Relaxed structures: amorphous Ta49Ti40Ga11 oxide

A learned potential made each cell by melting and quenching, and DFT then relaxed it at 0 K.

A cell of the glass, with its volume free (Ga3O68Ta15Ti13), relaxed in r2SCAN+rVV10:
99
Lattice="10.7271 0 0 0 10.7271 0 0 0 10.7271" pbc="T T T"
O 0.159 2.363 0.098
Ti 8.059 4.149 0.151
O 2.626 1.437 0.325
O 4.411 5.655 0.283
O 7.608 6.043 0.31
Ga 5.897 6.663 0.266
O 7.998 8.613 0.292
O 1.702 5.234 0.395
Ti 9.21 7.028 0.518
O 4.144 9.748 0.502
O 9.687 5.248 0.992
O 0.422 7.425 0.999
O 1.551 9.56 0.963
O 6.956 10.638 1.208
O 9.432 0.255 1.328
O 8.114 2.583 1.31
Ta 3.076 0.123 1.585
Ta 10.288 1.923 1.732
O 5.946 7.645 1.81
Ta 0.669 5.208 2.018
Ta 6.417 1.629 2.115
Ti 7.195 8.918 2.139
O 4.601 1.062 2.201
O 8.79 7.701 2.311
O 5.808 3.419 2.407
O 3.015 7.514 2.371
O 1.115 1.099 2.504
Ti 1.475 8.29 2.47
O 10.41 3.605 2.664
O 2.066 4.358 3.045
O 0.463 6.648 3.255
Ga 4.566 7.677 3.343
O 2.637 9.99 3.306
O 5.003 5.896 3.441
O 5.625 9.258 3.456
O 6.868 1.082 3.792
O 0.425 9.016 3.868
O 8.045 9.323 3.866
Ta 5.532 4.331 4.097
Ta 9.529 8.009 4.144
Ti 1.305 0.312 4.313
O 7.389 4.342 4.358
O 10.259 0.378 4.736
O 4.045 3.268 4.653
Ti 2.273 3.675 4.695
O 9.072 6.274 4.66
O 1.712 1.934 4.992
O 9.024 2.563 5.022
Ta 6.446 10.16 5.001
O 3.84 7.621 5.154
Ta 9.032 4.475 5.337
O 0.288 4.39 5.556
O 4.763 10.613 5.583
O 2.642 5.178 5.859
O 9.311 8.615 5.957
O 5.433 5.201 6.08
O 6.54 8.651 6.141
Ga 3.704 9.213 6.093
O 2.077 10.166 6.079
Ta 9.243 1.101 6.158
O 7.472 0.486 6.409
Ti 3.944 6.287 6.694
O 8.29 4.694 6.979
Ti 1 5.464 6.98
O 10.546 6.783 7.085
O 10.323 10.488 7.315
O 6.49 2.883 7.447
O 9.739 2.257 7.54
O 4.243 8.172 7.573
O 4.24 1.576 7.687
Ta 9.899 8.512 7.775
Ti 1.441 10.566 7.756
Ta 6.464 4.786 7.856
O 2.426 6.262 7.984
O 7.091 6.643 8.015
Ti 6.521 8.355 7.969
O 1.08 8.76 8.261
Ta 6.041 1.276 8.414
O 1.423 1.638 8.434
O 0.718 4.379 8.402
O 4.683 5.548 8.359
O 8.183 9.124 8.493
O 5.653 10.105 8.502
O 2.914 10.407 8.939
Ti 10.636 2.914 8.952
Ta 3.25 1.855 9.284
O 7.779 0.979 9.398
O 3.094 3.7 9.37
Ti 4.098 9.002 9.532
O 9.146 3.788 9.588
O 10.033 7.44 9.581
O 6.617 4.248 9.705
O 5.611 7.946 9.718
Ta 3.043 5.58 9.793
O 10.312 9.936 9.859
O 5.163 1.725 10.019
O 2.729 7.725 10.034
Ti 0.951 8.508 10.252
Ta 8.552 10.349 10.45

A cell of the glass, with its volume free (Ga4O70Ta16Ti12), relaxed in r2SCAN+rVV10:
102
Lattice="10.9545 0 0 0 10.9545 0 0 0 10.9545" pbc="T T T"
O 4.492 10.346 0.115
Ti 9.157 4.059 0.207
O 8.91 2.223 0.253
O 7.406 4.909 0.332
O 0.889 8.194 0.35
O 3.502 7.727 0.479
Ti 4.174 5.844 0.823
O 8.572 7.755 0.899
Ta 5.072 8.816 0.931
O 6.61 0.912 1.212
O 1.937 3.046 1.207
Ga 10.086 8.948 1.214
O 5.775 6.811 1.397
O 0.153 0.805 1.456
O 4.283 1.565 1.533
O 4.463 4.231 1.48
O 9.374 5.52 1.501
O 0.982 6.052 1.513
O 10.314 3.494 1.887
Ta 7.563 6.202 1.885
Ti 2.033 7.853 2.041
Ti 3.422 2.944 2.289
O 8.851 9.992 2.263
O 3.417 6.423 2.513
O 5.961 9.579 2.51
O 3.238 9.093 2.616
Ti 10.824 5.225 2.719
O 0.296 8.754 2.677
Ta 0.463 2.162 2.762
Ta 5.809 0.897 2.939
O 7.281 5.071 3.305
O 7.437 7.54 3.422
O 2.205 2.056 3.563
Ta 7.821 9.486 3.619
O 5.646 2.623 3.684
O 4.232 0.308 3.812
O 0.632 4.022 3.905
O 3.373 4.275 3.884
O 10.034 6.465 3.884
O 1.622 7.126 3.873
O 10.376 1.501 4.113
O 7.136 0.236 4.156
Ti 3.196 6.225 4.3
Ti 10.797 8.007 4.362
Ti 3.598 9.713 4.405
O 9.263 8.994 4.766
Ga 4.947 3.739 4.929
Ti 7.025 6.221 4.884
O 3.967 7.798 4.95
Ga 2.047 3.588 5.139
O 5.312 5.511 5.069
O 1.969 9.989 5.108
Ga 10.728 1.714 5.891
O 8.287 5.432 5.87
O 2.086 5.467 5.871
O 4.918 9.898 5.933
O 6.54 7.652 5.97
O 3.7 3.14 6.128
O 0.486 7.933 6.19
O 1.333 2.483 6.432
O 10.674 10.888 6.38
O 9.35 2.712 6.576
Ta 4.836 7.96 6.782
O 7.774 10.798 6.857
Ti 0.947 6.345 7.007
Ta 1.556 9.802 7.029
O 4.941 1.329 7.251
Ta 8.832 4.29 7.304
O 10.496 5.317 7.34
O 2.933 8.637 7.337
Ta 5.993 10.733 7.439
O 6.918 4.019 7.533
O 4.25 6.375 7.599
O 2.373 0.437 7.658
Ta 3.267 2.145 7.781
Ta 9.473 10.351 7.794
O 5.563 9.011 8.18
O 0.199 9.475 8.346
O 8.501 8.811 8.423
O 4.66 3.868 8.481
O 2.232 3.726 8.611
O 1.652 6.508 8.726
O 9.449 0.875 8.851
Ti 3.556 5.243 8.87
O 7.303 6.329 9.03
O 6.265 0.33 9.269
O 8.663 4.099 9.286
Ta 6.458 4.433 9.349
O 3.724 1.774 9.673
O 9.955 6.898 9.878
Ta 8.074 7.751 9.878
O 0.698 1.838 9.991
O 5.023 5.656 10.054
O 6.215 2.845 10.298
Ti 1.543 3.398 10.344
O 0.06 4.52 10.455
Ta 0.716 6.487 10.451
O 2.593 5.247 10.636
O 6.487 8.585 10.632
Ta 10.145 0.918 10.735
Ta 5.32 1.178 10.679
O 9.742 10.022 10.708

A cell of the glass, with its volume free (Ga3O68Ta15Ti13), relaxed in r2SCAN+rVV10:
99
Lattice="10.5751 0 0 0 10.5751 0 0 0 10.5751" pbc="T T T"
O 3.188 5.319 0.423
O 9.432 0.493 0.487
O 1.24 3.368 0.561
O 0.491 8.86 0.579
O 2.363 0.769 0.713
Ta 9.705 2.577 0.765
Ti 2.366 9.489 0.871
O 7.868 2.376 1.146
O 9.028 7.321 1.237
Ta 9.125 9.295 1.227
O 6.042 4.642 1.272
O 9.45 4.362 1.372
O 0.939 6.003 1.372
Ta 6.018 2.745 1.509
O 7.234 9.513 1.485
O 4.646 6.67 1.699
O 4.247 9.487 1.656
Ta 2.255 2.312 1.753
O 4.029 2.842 1.768
Ti 9.695 5.99 2.169
Ta 2.688 6.066 2.176
O 2.288 7.976 2.218
O 0.128 1.784 2.254
O 5.854 1.002 2.66
Ta 5.773 9.588 2.682
Ti 6.099 6.092 2.822
O 9.704 10.045 2.854
O 1.827 10.14 2.879
O 7.895 5.546 3.077
O 2.164 4.583 3.303
O 6.764 3.123 3.397
O 6.367 7.842 3.391
O 2.009 2.137 3.673
O 9.876 7.198 3.715
Ta 0.464 0.549 3.846
O 5.12 5.161 3.98
O 3.353 6.879 3.973
Ta 2.68 8.772 4.027
O 10.097 4.304 4.139
Ti 8.156 4.118 4.243
O 4.467 9.268 4.39
Ti 6.501 1.51 4.455
O 6.791 10.208 4.552
Ta 1.257 3.696 4.878
O 0.08 2.003 5.071
O 1.407 7.879 5.099
O 4.926 1.595 5.234
O 10.279 9.898 5.224
O 8.11 2.253 5.261
O 2.063 10.543 5.26
Ti 4.181 5.922 5.386
Ta 9.916 7.975 5.363
O 7.349 4.798 5.649
O 5.567 7.019 5.756
O 2.224 5.268 5.872
O 8.126 8.28 5.922
Ta 6.261 8.743 5.88
O 2.471 2.578 6.093
Ti 3.579 0.833 6.303
O 10.243 6.301 6.353
Ti 9.46 2.412 6.571
O 4.696 4.535 6.62
O 0.111 3.851 6.704
O 3.364 7.509 6.834
O 5.014 10.029 6.76
Ti 1.715 6.856 6.897
Ga 0.915 10.231 6.997
O 0.504 8.409 7.236
O 9.977 0.857 7.256
Ga 3.437 3.415 7.433
Ta 6.535 4.337 7.427
O 6.285 2.523 7.497
O 2.752 10.113 7.556
O 8.46 3.634 7.691
O 6.348 8.415 7.845
O 4.026 1.714 7.908
Ta 9.564 5.265 7.876
O 7.671 5.873 8.024
Ta 4.154 8.942 8.395
O 7.533 0.567 8.628
O 2.461 4.186 8.709
Ti 5.824 1.189 8.79
O 1.424 6.659 8.784
O 9.501 7.07 8.808
O 0.404 10.132 8.923
Ga 7.678 7.657 8.983
O 5.58 4.656 9.092
Ti 9.282 0.457 9.158
O 4.372 7.194 9.231
Ti 0.271 8.321 9.309
O 10.363 4.719 9.444
O 5.012 10.173 9.443
O 9.767 2.244 9.488
O 8.836 9.097 9.743
O 2.658 8.882 9.799
Ti 1.571 4.998 9.946
O 5.707 2.11 10.32
Ta 5.173 5.986 10.399
O 6.735 6.968 10.429

A cell of the glass, with its volume free (Ga4O70Ta16Ti12), relaxed in r2SCAN+rVV10:
102
Lattice="11.0151 0 0 0 11.0151 0 0 0 11.0151" pbc="T T T"
Ti 6.062 8.924 0.011
O 2.014 8.746 0.185
Ta 3.932 4.026 0.427
O 8.682 4.976 0.391
O 4.59 10.181 0.395
O 9.867 10.888 0.525
Ta 1.788 6.906 0.828
O 9.024 8.069 0.854
Ta 3.808 0.694 1.03
O 0.023 6.383 1.046
O 7.217 9.899 1.078
O 2.816 5.329 1.186
O 5.012 7.784 1.16
Ga 7.084 0.776 1.413
O 2.901 2.533 1.505
Ta 9.131 6.318 1.529
Ta 9.222 9.66 1.942
O 5.1 3.987 1.991
O 5.395 1.196 2.1
O 0.138 2.284 2.082
O 7.64 2.616 2.133
O 2.522 0.23 2.419
O 7.303 6.46 2.446
O 2.049 7.661 2.541
O 10.933 9.429 2.605
O 8.596 0.414 2.703
Ti 9.391 2.119 2.705
Ti 1.714 2.136 2.921
Ta 5.564 7.282 2.853
Ti 6.08 3.044 3.137
O 9.547 5.785 3.328
O 8.33 8.873 3.443
Ga 1.358 10.166 3.403
O 4.024 6.442 3.453
O 5.704 8.977 3.627
O 1.855 3.811 3.707
O 6.957 4.328 4.143
O 0.5 0.689 4.162
O 9.449 2.906 4.233
Ta 2.562 7.379 4.385
Ta 8.019 5.84 4.495
O 5.228 2.27 4.622
O 2.221 9.193 4.682
O 6.349 6.872 4.817
O 2.521 1.612 4.918
Ti 7.159 8.858 4.873
O 1.208 6.169 4.961
Ta 1.743 4.411 5.48
O 8.528 7.543 5.586
O 7.731 10.512 5.567
O 3.641 6.982 5.877
Ta 0.834 1.076 6.045
O 0.414 3.195 6.028
O 3.473 3.889 6.043
O 8.887 5.076 6.025
Ta 4.091 1.87 6.055
Ti 9.335 3.268 6.152
O 7.675 2.419 6.29
O 4.561 0.12 6.398
O 9.922 1.265 6.358
O 5.924 8.899 6.414
O 0.604 10.321 6.645
Ta 8.094 0.707 6.899
Ti 5.17 7.13 6.868
O 2.31 1.596 7.319
Ti 8.783 7.163 7.411
O 1.994 5.186 7.464
O 6.931 6.863 7.616
O 10.707 7.081 7.589
O 4.712 2.636 7.878
O 5.036 5.507 7.936
O 9.085 8.899 7.858
Ti 10.957 9.093 7.873
Ta 5.045 9.898 7.888
O 6.445 0.758 8.009
O 9.527 3.361 7.966
Ga 3.665 4.304 8.037
O 4.395 8.111 8.164
O 1.553 8.353 8.506
O 8.909 0.437 8.623
Ti 1.123 6.29 8.617
O 3.427 10.419 8.691
O 8.538 5.847 8.935
O 0.423 1.806 9.139
Ga 2.23 1.887 9.206
Ti 6.564 5.813 9.236
O 7.182 3.694 9.282
Ta 6.132 2.146 9.385
O 6.182 9.706 9.386
O 0.21 10.207 9.375
O 0.004 5.079 9.528
Ta 9.374 4.222 9.627
O 2.862 3.596 9.653
Ti 2.02 9.761 9.754
Ta 10.047 0.921 9.991
O 2.234 6.447 10.003
O 6.613 7.223 10.291
O 5.17 4.907 10.421
O 2.395 0.612 10.588
O 7.168 1.246 10.63
O 4.693 2.109 10.696
O 9.482 2.59 10.719

A cell of the glass, with its volume free (Ga3O68Ta15Ti13), relaxed in r2SCAN+rVV10:
99
Lattice="10.9057 0 0 0 10.9057 0 0 0 10.9057" pbc="T T T"
Ta 10.293 8.35 0.008
O 9.594 10.239 0.277
Ga 3.489 10.65 0.306
Ta 7.468 6.213 0.398
Ta 1.177 2.247 0.514
O 4.513 3.797 0.566
O 3.242 8.824 0.779
O 2.083 0.546 1.086
O 2.003 3.765 1.162
O 4.878 0.067 1.395
O 7.211 4.782 1.647
Ta 3.564 4.88 1.726
O 4.298 6.749 1.672
O 8.866 2.06 1.784
O 7.394 7.425 1.841
O 10.733 8.016 1.765
O 0.329 1.644 2.225
O 6.469 2.103 2.417
Ti 3.73 8.656 2.643
O 7.865 10.471 2.64
Ta 9.548 0.543 2.738
Ta 7.89 3.429 2.715
Ta 6.087 0.328 2.766
O 4.719 4.298 3.114
O 5.527 8.993 3.138
O 0.061 10.181 3.054
Ti 1.736 0.57 3.169
O 2.947 10.126 3.239
O 9.553 4.268 3.305
O 2.879 1.963 3.371
O 2.311 4.905 3.406
O 2.552 7.601 3.465
Ti 10.712 8.251 3.632
Ta 7.056 7.935 3.709
O 8.98 8.154 3.93
O 0.279 6.489 4.015
O 6.397 6.313 4.138
Ti 3.238 3.445 4.348
O 5.692 0.536 4.513
O 9.371 1.127 4.489
O 7.223 3.66 4.464
Ti 10.273 5.003 4.781
Ti 5.698 4.603 4.859
Ta 2.343 6.411 4.943
O 1.061 0.812 5.003
O 4.795 2.953 5.316
O 3.864 5.4 5.266
O 0.598 8.797 5.316
O 6.927 8.678 5.543
O 2.249 3.263 5.807
O 10.505 3.315 5.814
O 8.927 5.664 5.763
Ti 10.65 1.399 5.942
Ga 4.828 1.169 6.018
O 1.002 5.462 6.018
O 4.026 10.335 6.088
O 3.092 7.725 6.169
O 6.182 5.117 6.561
O 9.307 8.596 6.903
Ti 7.798 5.323 7.146
Ta 0.261 9.049 7.128
Ta 1.107 3.867 7.194
Ti 3.632 9.125 7.208
O 10.202 0.078 7.339
O 6.262 1.198 7.269
Ta 7.478 8.638 7.332
O 3.518 1.586 7.388
O 0.889 2.022 7.618
O 1.909 10.07 7.683
O 0.954 7.399 7.782
O 5.538 9.119 7.875
O 7.958 3.681 8.029
O 7.513 6.916 8.035
O 10.51 4.584 8.285
Ti 2.391 0.96 8.47
O 2.356 4.704 8.454
Ta 6.664 2.29 8.673
O 7.786 10.004 8.753
O 5.238 3.43 8.859
Ti 1.879 6.545 9.097
O 3.328 7.776 9.066
O 10.597 9.225 9.149
O 8.714 1.786 9.329
Ta 9.753 0.134 9.386
Ti 9.454 3.692 9.439
Ti 5.879 10.23 9.392
O 3.858 10.706 9.404
Ga 3.688 3.872 9.775
O 0.484 0.857 9.866
O 2.577 2.316 9.908
O 6.303 1.009 10.027
O 8.485 4.883 10.328
O 5.886 6.329 10.345
O 0.753 7.067 10.37
O 8.756 7.45 10.512
O 3.192 5.763 10.566
O 5.64 8.914 10.58
O 10.616 3.183 10.725
Ta 4.325 7.441 10.707

A cell of the glass, with its volume free (Ga4O70Ta16Ti12), relaxed in r2SCAN+rVV10:
102
Lattice="10.8906 0 0 0 10.8906 0 0 0 10.8906" pbc="T T T"
O 3.408 6.685 0.324
Ti 3.236 1.517 0.44
O 9.756 4.121 0.391
Ti 6.955 7.515 0.353
Ta 8.273 0.721 0.657
Ta 2.74 4.833 0.787
O 9.114 9.966 0.785
O 7.105 5.677 0.965
O 10.868 8.022 0.987
O 1.969 0.45 1.201
O 6.726 3.192 1.209
Ti 1.86 7.779 1.206
O 9.609 1.747 1.413
O 6.895 0.675 1.948
Ti 10.537 3.312 2.009
O 7.564 8.102 2.04
O 4.086 2.075 2.053
O 1.475 3.998 2.15
O 1.983 6.298 2.225
O 3.96 4.738 2.308
Ga 7.652 4.641 2.419
Ti 9.522 8.601 2.381
O 2.481 8.975 2.501
Ta 5.8 2.021 2.748
Ta 1.189 0.277 2.905
O 10.73 9.919 2.924
O 9.326 4.142 2.983
O 0.442 1.899 3.199
O 6.99 6.109 3.508
O 9.92 7.267 3.455
O 5.197 8.722 3.455
O 6.522 3.579 3.663
Ta 2.798 5.046 3.779
O 8.439 9.391 3.859
Ta 6.818 8.155 3.992
O 5.479 0.968 4.271
O 3.493 6.808 4.32
Ta 3.167 8.644 4.291
O 2.387 0.018 4.373
O 1.055 5.674 4.573
O 8.469 1.167 4.873
O 2.136 3.569 4.947
O 4.402 4.499 4.883
Ta 6.157 5.186 5.035
Ga 0.037 7.314 4.981
O 1.509 8.405 5.073
O 10.797 0.007 5.519
O 6.199 7.038 5.51
O 6.863 9.683 5.537
Ta 8.96 10.344 5.541
O 10.181 3.227 5.588
O 7.789 4.45 5.687
O 4.11 9.58 5.734
Ti 8.417 2.761 5.882
Ta 0.724 4.297 5.942
Ta 5.399 0.008 5.987
Ti 1.577 0.36 6.12
O 9.618 8.426 6.126
O 10.583 6.076 6.417
O 6.604 1.87 6.53
O 4.05 1.396 6.565
O 1.354 1.961 7.008
O 5.682 4.688 7.068
Ta 4.94 2.888 7.39
O 1.735 10.052 7.383
O 8.564 10.861 7.355
Ti 9.512 7.128 7.526
O 8.616 2.717 7.727
O 7.762 6.97 7.735
O 1.263 4.498 7.786
O 4.995 7.326 7.914
O 5.926 10.775 7.881
Ti 6.264 6.119 8.197
O 3.439 3.452 8.287
Ta 7.458 1.174 8.382
O 2.549 6.795 8.546
O 9.845 5.39 8.676
Ta 1.706 2.66 8.778
O 10.727 7.71 8.819
O 5.862 2.364 8.917
Ti 0.927 6.084 8.89
O 3.835 9.484 8.942
O 10.806 2.777 9.224
Ti 1.826 10.067 9.222
O 7.339 4.536 9.349
O 2.351 0.967 9.449
Ta 9.214 3.839 9.535
Ta 3.967 7.649 9.546
O 0.113 10.195 9.673
Ga 5.392 10.261 9.69
O 8.383 1.985 9.998
O 5.68 6.303 9.987
O 7.2 10.855 9.962
O 8.373 7.858 10.3
Ga 10.042 8.778 10.348
O 2.211 8.62 10.43
O 1.218 5.568 10.533
O 2.215 3.095 10.717
O 5.532 8.641 10.672
O 4.608 0.63 10.769
O 4.373 4.198 10.751
Ti 6.148 4.417 10.791
